Relaxed structures: WC on Ga2AsP(001)

The contact is strained to fit the semiconductor's face, in one or more orientations, and the learned potential PET-MAD chose the terminations. DFT then relaxed each cell, with the semiconductor's middle held.

A periodic cell with two interfaces (As21C45Ga42P25W54), relaxed in r2SCAN:
187
Lattice="-7.8608 3.9307 0 -3.9304 -7.8615 0 -0.615 1.2794 38.282" pbc="T T T"
As -3.93 -5.896 1.39
As -7.861 -1.965 1.39
As -3.93 -1.965 1.39
As -7.861 1.965 1.39
As -3.93 1.965 1.39
Ga -5.896 -5.896 2.83
Ga -9.826 -1.965 2.83
Ga -5.896 -1.965 2.83
Ga -1.965 -1.965 2.83
Ga -5.896 1.965 2.83
P -9.826 -3.931 4.172
P -5.896 -3.931 4.172
P -9.826 0 4.172
P -5.896 0 4.172
P -1.965 0 4.172
Ga -7.861 -3.931 5.513
Ga -3.93 -3.931 5.513
Ga -7.861 0 5.513
Ga -3.93 0 5.513
Ga -7.861 3.931 5.513
As -3.697 -5.899 6.923
As -3.997 1.945 6.948
As -7.846 2.01 6.935
As -7.777 -1.966 6.98
As -4.207 -2.002 7.016
Ga -5.776 -5.965 7.996
Ga -2.09 -2.071 8.095
Ga -9.687 -1.784 8.508
Ga -6.09 -2.008 8.882
Ga -7.048 2.639 9.195
Ga -4.334 1.11 9.315
P -6.522 0.272 9.425
P -2.186 -0.129 9.46
Ga -8.705 -3.723 9.751
P -9.849 0.301 9.945
P -5.802 -4.923 10.07
W -6.55 -2.971 11.475
W -9.199 -1.623 11.53
W -5.228 -0.33 11.53
W -7.898 0.984 11.474
W -5.239 -6.842 11.584
W -7.81 -5.512 11.576
W -10.498 -4.215 11.592
W -3.909 -4.239 11.591
W -2.633 -1.632 11.564
C -11.133 -2.261 12.343
C -4.587 -2.284 12.293
C -7.234 -0.981 12.268
C -3.291 0.355 12.329
C -5.886 1.671 12.288
C -8.532 2.924 12.309
C -5.891 -4.88 12.448
C -8.504 -3.571 12.356
C -9.799 0.352 12.421
W -5.235 -3.581 14.031
W -7.853 -2.277 14.004
W -10.47 -0.97 14.037
W -3.932 -0.962 14.021
W -6.541 0.34 13.98
W -2.62 1.65 14.044
W -9.164 1.654 14.026
W -5.24 2.964 14.013
W -7.861 4.273 14.023
C -5.891 -1.616 14.835
C -8.502 -0.313 14.844
C -4.587 0.989 14.841
C -7.199 2.299 14.837
C -4.579 -5.553 14.867
C -7.203 -4.234 14.859
C -9.82 -2.931 14.851
C -3.27 -2.928 14.86
C -1.963 -0.315 14.854
W -3.926 -4.241 16.526
W -6.548 -2.93 16.52
W -9.163 -1.624 16.521
W -2.617 -1.622 16.522
W -5.239 -0.312 16.517
W -7.852 0.996 16.515
W -1.306 0.998 16.526
W -3.927 2.309 16.522
W -6.546 3.617 16.519
C -7.199 -0.968 17.348
C -9.819 0.343 17.35
C -5.891 1.652 17.347
C -8.511 2.961 17.349
C -5.893 -4.897 17.356
C -8.51 -3.588 17.353
C -11.13 -2.279 17.354
C -4.584 -2.275 17.353
C -3.274 0.343 17.354
W -5.237 -3.586 19.028
W -7.852 -2.277 19.024
W -10.478 -0.966 19.02
W -3.927 -0.967 19.027
W -6.542 0.34 19.018
W -9.168 1.653 19.017
W -2.617 1.653 19.027
W -5.234 2.963 19.021
W -7.857 4.272 19.02
C -8.512 -0.316 19.841
C -7.199 2.308 19.837
C -4.583 -5.55 19.857
C -7.197 -4.24 19.864
C -9.82 -2.932 19.851
C -3.274 -2.931 19.858
C -5.888 -1.622 19.866
C -1.965 -0.316 19.861
C -4.58 0.994 19.862
W -3.93 -4.235 21.526
W -6.54 -2.927 21.538
W -9.168 -1.623 21.504
W -2.618 -1.628 21.53
W -5.231 -0.313 21.532
W -7.853 0.995 21.489
W -1.314 0.996 21.517
W -3.92 2.303 21.529
W -6.547 3.617 21.495
C -9.816 0.346 22.349
C -8.516 2.935 22.349
C -5.889 -4.891 22.397
C -8.488 -3.577 22.382
C -11.155 -2.273 22.352
C -4.574 -2.268 22.39
C -7.197 -0.946 22.362
C -3.278 0.325 22.377
C -5.9 1.645 22.364
W -7.776 4.219 23.922
W -5.216 -3.587 24.033
W -7.921 -2.188 23.986
W -10.434 -1.023 23.966
W -3.91 -0.959 24.046
W -6.7 0.427 23.996
W -9.009 1.544 23.986
W -2.637 1.644 23.968
W -5.291 3.028 23.959
P -4.557 -5.62 25.19
P -1.85 -0.395 25.175
P -4.71 1.054 25.234
P -3.12 -2.997 25.29
P -5.974 -1.548 25.282
As -7.227 -4.177 25.422
P -9.846 -2.926 25.371
Ga -8.275 1.239 26.594
Ga -4.602 -2.614 27.097
Ga -8.554 -2.738 27.312
Ga -1.335 1.324 27.299
Ga -3.854 1.261 27.413
As -8.45 -0.574 28.391
As -8.428 3.153 28.369
As -4.605 -4.561 28.601
As -4.491 -0.728 28.625
As -8.51 -4.683 28.716
Ga -10.412 -0.67 29.927
Ga -2.468 -0.774 29.967
Ga -6.538 -0.658 29.952
Ga -6.609 3.239 30.007
Ga -6.513 -4.56 30.097
P -2.557 -2.685 31.342
P -10.447 -2.635 31.307
P -2.56 1.248 31.316
P -6.526 1.275 31.336
P -6.523 -2.588 31.361
Ga -4.545 -6.582 32.672
Ga -8.476 -2.651 32.672
Ga -4.545 -2.651 32.672
Ga -8.476 1.279 32.672
Ga -4.545 1.279 32.672
As -8.476 -4.617 34.111
As -4.545 -4.617 34.111
As -8.476 -0.686 34.111
As -4.545 -0.686 34.111
As -8.476 3.245 34.111
Ga -6.511 -4.617 35.551
Ga -10.441 -0.686 35.551
Ga -6.511 -0.686 35.551
Ga -2.58 -0.686 35.551
Ga -6.511 3.245 35.551
P -10.441 -2.651 36.892
P -6.511 -2.651 36.892
P -2.58 -2.651 36.892
P -6.511 1.279 36.892
P -2.58 1.279 36.892
Ga -4.545 -6.582 38.233
Ga -8.476 -2.651 38.233
Ga -4.545 -2.651 38.233
Ga -8.476 1.279 38.233
Ga -4.545 1.279 38.233

A periodic cell with two interfaces (As27C46Ga46P25W54), relaxed in r2SCAN:
198
Lattice="-7.8608 3.9307 0 -3.9304 -7.8615 0 -2.6648 2.9846 41.5479" pbc="T T T"
As -3.93 -5.896 1.39
As -7.861 -1.965 1.39
As -3.93 -1.965 1.39
As -7.861 1.965 1.39
As -3.93 1.965 1.39
Ga -5.896 -5.896 2.83
Ga -9.826 -1.965 2.83
Ga -5.896 -1.965 2.83
Ga -1.965 -1.965 2.83
Ga -5.896 1.965 2.83
P -9.826 -3.931 4.172
P -5.896 -3.931 4.172
P -9.826 0 4.172
P -5.896 0 4.172
P -1.965 0 4.172
Ga -7.861 -3.931 5.513
Ga -3.93 -3.931 5.513
Ga -7.861 0 5.513
Ga -3.93 0 5.513
Ga -7.861 3.931 5.513
As -3.926 -1.964 6.945
As -7.842 1.974 6.946
As -3.91 -5.89 6.951
As -7.855 -1.974 6.957
As -3.994 1.982 6.953
Ga -5.925 -5.805 8.305
Ga -9.807 -1.979 8.422
Ga -5.883 -1.98 8.391
Ga -1.943 -1.903 8.353
Ga -5.939 1.952 8.472
P -2.052 0.119 9.619
P -9.765 0.062 9.68
P -5.86 -3.924 9.758
P -5.921 -0.069 9.791
P -9.829 -3.944 9.855
Ga -7.984 4.357 10.928
Ga -3.82 -3.789 11.051
Ga -7.903 -0.347 11.111
Ga -3.944 0.063 11.132
Ga -7.771 -3.89 11.285
As -3.159 -1.832 12.602
As -11.604 -1.707 12.64
Ga -8.826 -1.982 12.856
As -3.68 1.874 12.937
As -8.955 3.336 12.876
As -5.886 -2.981 13.21
As -7.174 0.844 13.246
W -5.266 -4.997 14.845
W -7.829 -3.729 14.92
W -10.419 -2.431 14.907
W -2.607 0.228 14.866
W -5.242 1.525 14.928
W -3.948 -2.394 14.96
W -6.547 -1.111 14.998
W -9.123 0.193 14.968
W -7.794 2.757 14.977
C -8.508 4.797 15.647
C -11.136 -0.439 15.667
C -4.577 -0.429 15.7
C -9.792 2.167 15.694
C -3.224 2.176 15.725
C -5.882 3.477 15.698
C -5.888 -3.086 15.799
C -8.479 -1.763 15.757
C -7.19 0.835 15.826
W -4.568 -3.735 17.411
W -7.186 -2.427 17.431
W -9.816 -1.112 17.393
W -3.257 -1.103 17.387
W -5.875 0.203 17.427
W -8.504 1.511 17.423
W -1.939 1.511 17.376
W -4.566 2.826 17.404
W -7.184 4.134 17.389
C -6.533 -4.392 18.241
C -9.157 -3.079 18.236
C -11.773 -1.765 18.218
C -5.216 -1.767 18.243
C -10.471 0.859 18.229
C -3.901 0.861 18.231
C -6.529 2.176 18.243
C -9.161 3.485 18.22
C -7.846 -0.455 18.254
W -5.222 -5.04 19.901
W -7.844 -3.731 19.909
W -10.466 -2.418 19.901
W -3.913 -2.417 19.904
W -6.532 -1.107 19.912
W -9.157 0.203 19.907
W -2.602 0.205 19.897
W -5.221 1.516 19.907
W -7.843 2.828 19.901
C -5.876 -3.074 20.74
C -8.501 -1.762 20.737
C -11.121 -0.453 20.733
C -4.563 -0.45 20.738
C -7.188 0.863 20.738
C -9.809 2.172 20.732
C -3.257 2.168 20.738
C -5.879 3.48 20.734
C -8.5 4.79 20.733
W -4.569 -3.728 22.408
W -7.187 -2.413 22.405
W -9.81 -1.105 22.402
W -3.257 -1.105 22.408
W -5.876 0.205 22.407
W -8.497 1.517 22.402
W -1.949 1.512 22.409
W -4.57 2.823 22.406
W -7.19 4.134 22.401
C -6.531 -4.385 23.242
C -9.155 -3.068 23.225
C -11.783 -1.762 23.238
C -5.224 -1.759 23.245
C -7.837 -0.447 23.236
C -10.465 0.864 23.232
C -3.908 0.856 23.244
C -6.533 2.169 23.233
C -9.154 3.482 23.241
W -5.23 -5.048 24.905
W -7.845 -3.718 24.888
W -10.47 -2.416 24.888
W -3.91 -2.412 24.906
W -6.533 -1.099 24.902
W -9.152 0.213 24.886
W -2.595 0.201 24.927
W -5.218 1.51 24.901
W -7.845 2.828 24.895
C -8.532 -1.76 25.705
C -11.113 -0.433 25.74
C -7.18 0.875 25.722
C -5.879 3.5 25.703
C -5.887 -3.071 25.769
C -4.548 -0.442 25.798
C -9.796 2.151 25.765
C -3.264 2.171 25.758
C -8.49 4.766 25.771
W -7.284 -2.353 27.331
W -9.813 -1.126 27.326
W -12.418 0.259 27.328
W -4.617 2.844 27.324
W -5.92 0.265 27.399
W -8.42 1.431 27.366
W -11.118 2.768 27.398
W -7.129 4.119 27.36
W -9.839 5.436 27.401
C -6.488 2.257 28.097
P -6.588 -4.296 28.536
P -11.758 -1.718 28.624
P -3.938 0.837 28.61
P -9.101 3.35 28.616
As -5.162 -1.815 28.902
P -8.059 -0.502 28.864
Ga -5.906 2.843 30.113
Ga -10.217 -1.021 30.292
Ga -10.693 3.039 30.319
Ga -7.372 -4.836 30.642
Ga -6.65 -0.984 30.708
As -10.45 -3.034 31.681
As -10.526 0.992 31.677
As -2.67 1.031 31.819
As -6.526 1.127 31.809
As -6.674 -2.964 32.027
Ga -8.575 1.063 33.189
Ga -8.489 4.951 33.164
Ga -12.437 0.969 33.251
Ga -4.604 0.993 33.302
Ga -8.665 -2.903 33.354
P -12.47 -0.981 34.58
P -4.622 -0.984 34.598
P -8.582 -0.896 34.593
P -8.558 3.001 34.564
P -4.637 2.967 34.636
Ga -6.595 -4.877 35.938
Ga -10.526 -0.946 35.938
Ga -6.595 -0.946 35.938
Ga -10.526 2.985 35.938
Ga -6.595 2.985 35.938
As -10.526 -2.911 37.377
As -6.595 -2.911 37.377
As -10.526 1.019 37.377
As -6.595 1.019 37.377
As -10.526 4.95 37.377
Ga -8.56 -2.911 38.817
Ga -12.491 1.019 38.817
Ga -8.56 1.019 38.817
Ga -4.63 1.019 38.817
Ga -8.56 4.95 38.817
P -12.491 -0.946 40.158
P -8.56 -0.946 40.158
P -4.63 -0.946 40.158
P -8.56 2.985 40.158
P -4.63 2.985 40.158
Ga -6.595 -4.877 41.499
Ga -10.526 -0.946 41.499
Ga -6.595 -0.946 41.499
Ga -10.526 2.985 41.499
Ga -6.595 2.985 41.499

A periodic cell with two interfaces (As24C48Ga53P33W60), relaxed in r2SCAN:
218
Lattice="7.8608 3.9307 0 -7.8608 7.8615 0 4.596 -3.6805 37.9513" pbc="T T T"
As 0 1.965 1.39
As 3.93 1.965 1.39
As -3.93 5.896 1.39
As 0 5.896 1.39
As 3.93 5.896 1.39
As 0 9.827 1.39
Ga 1.965 1.965 2.83
Ga -1.965 5.896 2.83
Ga 1.965 5.896 2.83
Ga 5.896 5.896 2.83
Ga -1.965 9.827 2.83
Ga 1.965 9.827 2.83
P -1.965 3.931 4.172
P 1.965 3.931 4.172
P 5.896 3.931 4.172
P -5.896 7.862 4.172
P -1.965 7.862 4.172
P 1.965 7.862 4.172
Ga 0 3.931 5.513
Ga 3.93 3.931 5.513
Ga 7.861 3.931 5.513
Ga -3.93 7.862 5.513
Ga 0 7.862 5.513
Ga 3.93 7.861 5.513
As -3.916 5.9 6.921
As 0.055 5.868 6.935
As -0.07 9.855 6.881
As 3.882 1.937 7.037
As 3.924 5.901 7.014
As -0.05 1.962 7.062
Ga -5.952 6.489 8.111
Ga 1.913 1.091 8.306
Ga -1.938 5.568 8.28
Ga 5.872 1.838 8.446
Ga 1.975 5.607 8.457
Ga -2.04 2.311 8.586
Ga 1.831 3.961 10.291
Ga -3.104 4.295 10.266
Ga -0.79 8.763 10.333
Ga -0.945 6.167 10.418
Ga 1.972 9.721 10.37
P -0.573 3.06 10.747
P 1.943 7.076 10.7
P -3.302 7.325 10.747
P 1.983 1.328 10.75
P 4.698 2.546 10.798
P 7.279 3.827 10.754
P 4.646 5.567 10.778
W 0.285 1.433 12.447
W 2.837 -0.285 12.489
W 5.477 1.017 12.53
W 8.12 2.342 12.522
W 2.899 2.735 12.514
W -2.322 3.097 12.542
W 5.538 4.027 12.46
W 2.861 5.639 12.479
W 0.222 7.316 12.493
W 0.223 4.419 12.591
W -2.437 5.965 12.614
W 2.888 8.569 12.573
C 2.022 1.262 13.865
C 4.615 2.562 13.873
C -0.614 2.912 13.901
C 7.259 3.884 13.868
C 1.984 4.22 13.89
C -3.282 4.521 13.944
C 4.618 5.54 13.885
C -0.665 5.882 13.917
C 1.984 7.148 13.881
C -3.292 7.487 13.908
C -0.643 8.795 13.905
C 1.982 10.078 13.889
W 2.866 -0.251 15.304
W 5.487 1.062 15.313
W 0.266 1.389 15.296
W 8.114 2.37 15.309
W 2.876 2.702 15.299
W -2.365 3.027 15.318
W 5.499 4.013 15.296
W 0.25 4.35 15.335
W 2.872 5.647 15.305
W -2.377 5.979 15.349
W 0.245 7.294 15.325
W 2.859 8.591 15.333
C 1.998 1.272 16.707
C 4.615 2.585 16.706
C -0.618 2.907 16.72
C 7.239 3.897 16.707
C 1.997 4.22 16.72
C -3.252 4.544 16.73
C 4.618 5.524 16.705
C -0.624 5.86 16.731
C 1.991 7.164 16.719
C -3.255 7.501 16.718
C -0.627 8.806 16.718
C 1.99 10.115 16.719
W 2.867 -0.244 18.126
W 5.492 1.067 18.123
W 0.256 1.393 18.128
W 8.112 2.377 18.134
W 2.871 2.702 18.122
W -2.364 3.026 18.124
W 5.496 4.011 18.114
W 0.258 4.339 18.141
W 2.872 5.648 18.126
W -2.367 5.977 18.135
W 0.253 7.289 18.142
W 2.869 8.598 18.133
C 4.607 -0.368 19.522
C 7.237 0.944 19.545
C 1.985 1.271 19.536
C 9.845 2.256 19.534
C 4.609 2.577 19.518
C -0.621 2.908 19.546
C 7.235 3.895 19.543
C 1.99 4.218 19.54
C -3.25 4.54 19.523
C 4.611 5.522 19.517
C -0.619 5.857 19.55
C 1.987 7.165 19.538
W 2.868 -0.245 20.931
W 5.494 1.062 20.927
W 2.87 2.7 20.935
W -2.366 3.025 20.923
W 5.492 4.008 20.924
W 2.872 5.647 20.936
W -2.359 5.974 20.927
W 2.87 8.599 20.931
W 0.248 1.394 20.963
W 8.106 2.378 20.962
W 0.257 4.34 20.967
W 0.257 7.29 20.965
C 4.645 -0.389 22.31
C 4.626 2.56 22.32
C -3.21 4.524 22.3
C 4.629 5.509 22.312
C 7.22 0.937 22.383
C 1.982 1.272 22.365
C 9.845 2.254 22.352
C -0.639 2.93 22.394
C 7.211 3.901 22.387
C 2.003 4.219 22.38
C -0.634 5.851 22.39
C 1.996 7.165 22.361
W 2.946 -0.24 23.714
W 5.442 1.04 23.683
W 2.945 2.692 23.731
W -2.41 3.014 23.674
W 5.421 4.012 23.683
W 2.945 5.672 23.728
W -2.401 5.944 23.676
W 2.948 8.632 23.703
W 0.211 1.417 23.806
W 8.065 2.392 23.807
W 0.251 4.358 23.802
W 0.249 7.302 23.792
P 2.131 1.224 25.446
P 9.966 2.253 25.391
P -0.841 2.86 25.45
P -0.803 5.883 25.416
P 7.074 0.936 25.46
P 7.045 3.867 25.472
P 2.407 4.198 25.533
P 2.231 7.208 25.477
Ga 4.559 0.216 26.275
Ga -3.323 4.121 26.261
Ga 4.627 4.142 26.559
Ga 0.506 4.218 26.902
Ga 8.561 0.256 27.125
Ga 0.704 0.359 27.192
As 4.568 -1.752 27.909
As 4.61 2.129 28.009
As 4.632 6.174 28.02
As 0.621 6.111 28.425
As 8.595 2.25 28.483
As 0.66 2.343 28.486
Ga -1.456 6.134 29.624
Ga 2.739 6.136 29.632
Ga 2.803 -1.71 29.671
Ga -1.406 2.235 29.696
Ga 2.762 2.217 29.664
Ga 6.479 2.198 29.655
P 6.519 0.231 30.989
P 2.677 0.252 31.007
P -1.352 4.203 31.011
P 2.674 4.186 30.997
P 6.521 4.172 30.995
P 2.675 8.105 30.991
Ga 0.666 0.25 32.342
Ga 4.596 0.25 32.342
Ga 8.526 0.25 32.342
Ga -3.265 4.181 32.342
Ga 0.666 4.181 32.342
Ga 4.596 4.181 32.342
As 4.596 -1.715 33.78
As 0.666 2.216 33.78
As 4.596 2.216 33.78
As 8.526 2.216 33.78
As 0.666 6.146 33.78
As 4.596 6.146 33.78
Ga 2.631 -1.715 35.22
Ga 6.561 -1.715 35.22
Ga -1.3 2.216 35.22
Ga 2.631 2.216 35.22
Ga 6.561 2.216 35.22
Ga 2.631 6.146 35.22
P 2.631 0.25 36.562
P 6.561 0.25 36.562
P 10.492 0.25 36.562
P -1.3 4.181 36.562
P 2.631 4.181 36.562
P 6.561 4.181 36.562
Ga 0.666 0.25 37.903
Ga 4.596 0.25 37.903
Ga 8.526 0.25 37.903
Ga -3.265 4.181 37.903
Ga 0.666 4.181 37.903
Ga 4.596 4.181 37.903

A periodic cell with two interfaces (As25C54Ga53P30W57), relaxed in r2SCAN:
219
Lattice="7.8608 0 0 0 11.7922 0 2.0602 5.5041 38.1506" pbc="T T T"
As 3.93 1.965 1.39
As 7.861 1.965 1.39
As 3.93 5.896 1.39
As 7.861 5.896 1.39
As 3.93 9.827 1.39
As 7.861 9.827 1.39
Ga 1.965 1.965 2.83
Ga 5.896 1.965 2.83
Ga 1.965 5.896 2.83
Ga 5.896 5.896 2.83
Ga 1.965 9.827 2.83
Ga 5.896 9.827 2.83
P 1.965 3.931 4.172
P 5.896 3.931 4.172
P 1.965 7.862 4.172
P 5.896 7.862 4.172
P 1.965 11.792 4.172
P 5.896 11.792 4.172
Ga 3.93 3.931 5.513
Ga 7.861 3.931 5.513
Ga 3.93 7.862 5.513
Ga 7.861 7.862 5.513
Ga 3.93 11.792 5.513
Ga 7.861 11.792 5.513
As 4.018 5.907 6.896
As 3.952 9.821 6.94
As 7.922 1.94 7.01
As 3.896 1.963 6.997
As 7.924 5.924 6.972
As 7.871 9.824 6.96
Ga 2.117 6.102 8.336
Ga 5.909 1.842 8.364
Ga 5.925 5.829 8.391
Ga 5.923 9.773 8.402
Ga 1.985 9.881 8.372
Ga 1.986 1.966 8.6
P 5.843 3.785 9.694
P 1.847 4.264 9.713
P 5.848 7.747 9.844
P 2.292 8.016 9.795
P 5.883 11.728 9.841
P 2.336 11.624 9.939
W 4.12 9.675 10.749
Ga 7.937 8.089 10.831
Ga 3.874 3.686 10.925
Ga 7.928 11.242 10.861
Ga 7.783 4.97 10.966
C 4.476 2.161 12.198
C 4.471 5.171 12.243
C 8.438 6.591 12.188
C 4.434 8.199 12.245
C 8.386 9.6 12.162
C 8.428 3.618 12.329
C 4.415 10.972 12.288
C 8.382 12.569 12.3
W 5.997 6.653 12.423
W 2.188 8.108 12.434
W 5.996 12.481 12.446
W 2.104 2.172 12.493
W 6.067 3.665 12.47
W 2.165 5.113 12.475
W 2.152 11.053 12.478
W 6.041 9.574 12.566
C 6.551 2.188 13.99
C 2.639 3.653 14.018
C 6.565 5.153 13.991
C 2.646 6.621 13.996
C 6.581 8.072 14.014
C 2.628 9.561 14.021
C 6.571 11.049 14.036
C 2.63 12.521 14.026
W 4.336 2.194 14.326
W 4.348 5.14 14.324
W 8.267 6.615 14.301
W 4.325 8.093 14.343
W 8.276 9.562 14.321
W 8.238 12.512 14.347
W 8.265 3.67 14.351
W 4.322 11.048 14.361
C 4.853 3.667 15.887
C 0.923 5.155 15.886
C 4.865 6.612 15.889
C 0.919 8.083 15.875
C 4.843 9.558 15.886
C 0.911 11.032 15.887
C 4.856 12.525 15.896
C 0.927 13.985 15.9
W 2.583 3.672 16.202
W 6.514 5.146 16.193
W 2.584 6.614 16.195
W 6.525 8.082 16.192
W 2.577 9.56 16.197
W 6.516 11.037 16.204
W 2.572 12.516 16.205
W 6.506 13.988 16.202
C 3.104 8.083 17.741
C 7.036 9.557 17.741
C 3.101 11.037 17.741
C 7.025 12.52 17.748
C 7.029 3.673 17.757
C 3.1 5.147 17.761
C 7.034 6.615 17.751
C 3.094 13.989 17.757
W 4.767 3.673 18.065
W 8.703 5.146 18.067
W 4.777 6.613 18.065
W 8.711 8.082 18.061
W 4.779 9.557 18.053
W 8.704 11.035 18.061
W 4.768 12.518 18.057
W 8.698 13.99 18.066
C 1.357 3.673 19.625
C 5.284 5.143 19.631
C 1.364 6.62 19.631
C 5.299 8.085 19.613
C 1.367 9.559 19.606
C 5.288 11.036 19.587
C 1.356 12.506 19.612
C 5.284 13.995 19.613
W 6.948 3.675 19.929
W 6.975 6.619 19.93
W 3.049 8.084 19.919
W 6.981 9.557 19.908
W 3.034 11.032 19.903
W 6.958 12.513 19.91
W 3.017 13.991 19.936
W 3.022 5.143 19.952
C 3.535 9.54 21.427
C 3.516 3.666 21.524
C 7.459 5.16 21.492
C 3.533 6.625 21.516
C 7.485 8.096 21.49
C 7.478 11.021 21.453
C 3.523 12.523 21.464
C 7.459 13.976 21.483
W 5.248 11.026 21.731
W 1.275 3.663 21.783
W 5.198 5.146 21.804
W 1.304 6.661 21.818
W 5.26 8.093 21.801
W 1.304 9.561 21.806
W 1.285 12.493 21.784
W 5.19 13.98 21.772
C 5.74 3.639 23.307
C 5.765 6.645 23.312
C 1.804 8.124 23.328
C 5.771 9.591 23.264
C 1.838 11.038 23.279
C 5.726 12.454 23.258
W 7.264 5.02 23.608
W 3.527 9.692 23.554
W 7.362 11.066 23.571
W 3.55 12.33 23.59
W 7.23 13.921 23.588
P 1.806 5.124 23.683
W 3.585 6.822 23.701
W 7.429 8.078 23.673
W 3.679 3.654 23.776
P 1.744 13.979 23.751
P 3.936 5.33 25.627
P 7.843 9.658 25.594
P 4.018 13.679 25.589
As 7.827 6.276 25.707
P 3.954 8.678 25.658
Ga 8.185 12.632 25.672
Ga 6.05 13.525 26.739
Ga 2.006 9.344 26.906
Ga 5.881 9.371 26.938
Ga 2.014 5.572 27.016
Ga 5.836 5.583 27.019
Ga 2.186 13.282 27.041
As 5.966 11.463 28.264
As 2.193 11.295 28.427
As 2.001 15.32 28.386
As 6.018 15.356 28.375
As 2.021 7.484 28.507
As 5.943 7.506 28.511
Ga 7.965 11.375 29.739
Ga 4.014 15.35 29.792
Ga 7.917 7.45 29.915
Ga 3.991 7.509 29.925
Ga 4.109 11.4 29.877
Ga 7.94 15.316 29.866
P 4.02 5.5 31.2
P 7.951 5.479 31.226
P 4.041 9.461 31.245
P 7.948 9.453 31.191
P 7.952 13.327 31.171
P 4.029 13.389 31.184
Ga 2.06 5.504 32.541
Ga 5.991 5.504 32.541
Ga 2.06 9.435 32.541
Ga 5.991 9.435 32.541
Ga 2.06 13.366 32.541
Ga 5.991 13.366 32.541
As 2.06 7.47 33.98
As 5.991 7.47 33.98
As 2.06 11.4 33.98
As 5.991 11.4 33.98
As 2.06 15.331 33.98
As 5.991 15.331 33.98
Ga 4.025 7.47 35.419
Ga 7.956 7.47 35.419
Ga 4.025 11.4 35.419
Ga 7.956 11.4 35.419
Ga 4.025 15.331 35.419
Ga 7.956 15.331 35.419
P 4.025 5.504 36.761
P 7.956 5.504 36.761
P 4.025 9.435 36.761
P 7.956 9.435 36.761
P 4.025 13.366 36.761
P 7.956 13.366 36.761
Ga 2.06 5.504 38.102
Ga 5.991 5.504 38.102
Ga 2.06 9.435 38.102
Ga 5.991 9.435 38.102
Ga 2.06 13.366 38.102
Ga 5.991 13.366 38.102
